Relaxed surfaces of NiZrO3 (R-3)

Miller indices refer to the conventional cell with roughly a = 5.3 Å, c = 14.1 Å. A slab's termination, or an adsorbate's site, needn't be the most stable one. Unless it was free, the lattice is the bulk crystal's, which may come from another functional.

A (0001) slab with OH added as an adsorbate (1 H, 4 Ni, 13 O and 4 Zr atoms, net moment 1 μB), relaxed in r2SCAN with the first 11 atoms held:
22
Lattice="5.3184 0 0 -2.6592 4.6059 0 0 0 23.8203" pbc="T T F"
Ni 0 3.071 6.828
O -0.812 1.445 7.225
O 1.813 3.18 7.225
O -1.002 4.586 7.225
Zr 2.659 1.535 8.017
Zr 0 0 8.636
O 3.476 0.146 9.502
O 1.048 1.522 9.502
O 3.454 2.937 9.502
Ni 0 3.071 10.436
Ni 2.659 1.535 10.885
O -0.784 1.694 11.758
O 1.552 3.055 11.759
O -0.746 4.46 11.887
Zr 2.621 4.58 12.467
Zr -0.065 3.102 13.449
O 3.267 2.839 13.902
O 3.89 0.095 13.966
O 0.87 1.449 14.033
Ni 2.594 1.223 14.479
O -0.546 4.288 15.364
H -1.509 4.27 15.469

A (0001) slab (4 Ni, 12 O and 4 Zr atoms), relaxed in r2SCAN with the first 11 atoms held:
20
Lattice="5.3184 0 0 -2.6592 4.6059 0 0 0 23.8203" pbc="T T F"
Ni 0 3.071 6.828
O -0.812 1.445 7.225
O 1.813 3.18 7.225
O -1.002 4.586 7.225
Zr 2.659 1.535 8.017
Zr 0 0 8.636
O 3.476 0.146 9.502
O 1.048 1.522 9.502
O 3.454 2.937 9.502
Ni 0 3.071 10.436
Ni 2.659 1.535 10.885
O -0.795 1.669 11.818
O 1.612 3.082 11.817
O -0.815 4.46 11.818
Zr -2.659 4.605 12.684
Zr 0 3.07 13.3
O 3.661 0.02 14.091
O 0.847 1.425 14.091
O 3.47 3.159 14.091
Ni 2.659 1.534 14.489

A (0001) slab (4 Ni, 12 O and 4 Zr atoms), relaxed in HSE06+D4 with the first 11 atoms held:
20
Lattice="5.3184 0 0 -2.6592 4.6059 0 0 0 23.8203" pbc="T T F"
Ni 0 3.071 6.828
O -0.812 1.445 7.225
O 1.813 3.18 7.225
O -1.002 4.586 7.225
Zr 2.659 1.535 8.017
Zr 0 0 8.636
O 3.476 0.146 9.502
O 1.048 1.522 9.502
O 3.454 2.937 9.502
Ni 0 3.071 10.436
Ni 2.659 1.535 10.885
O -0.784 1.66 11.824
O 1.613 3.097 11.824
O -0.829 4.455 11.824
Zr 0 0 12.697
Zr 0 3.071 13.277
O 3.656 0.007 14.076
O 0.837 1.436 14.076
O 3.484 3.163 14.076
Ni 2.659 1.535 14.465

A (0001) slab with OH added as an adsorbate (1 H, 4 Ni, 13 O and 4 Zr atoms, net moment 1 μB), relaxed in HSE06+D4 with the first 11 atoms held:
22
Lattice="5.3184 0 0 -2.6592 4.6059 0 0 0 23.8203" pbc="T T F"
Ni 0 3.071 6.828
O -0.812 1.445 7.225
O 1.813 3.18 7.225
O -1.002 4.586 7.225
Zr 2.659 1.535 8.017
Zr 0 0 8.636
O 3.476 0.146 9.502
O 1.048 1.522 9.502
O 3.454 2.937 9.502
Ni 0 3.071 10.436
Ni 2.659 1.535 10.885
O -0.766 1.686 11.765
O 1.554 3.074 11.763
O -0.763 4.456 11.895
Zr 2.619 4.582 12.478
Zr -0.062 3.1 13.42
O 3.874 0.089 13.943
O 3.282 2.829 13.881
O 0.869 1.459 14.012
Ni 2.593 1.229 14.455
O -0.557 4.312 15.326
H -1.517 4.292 15.422
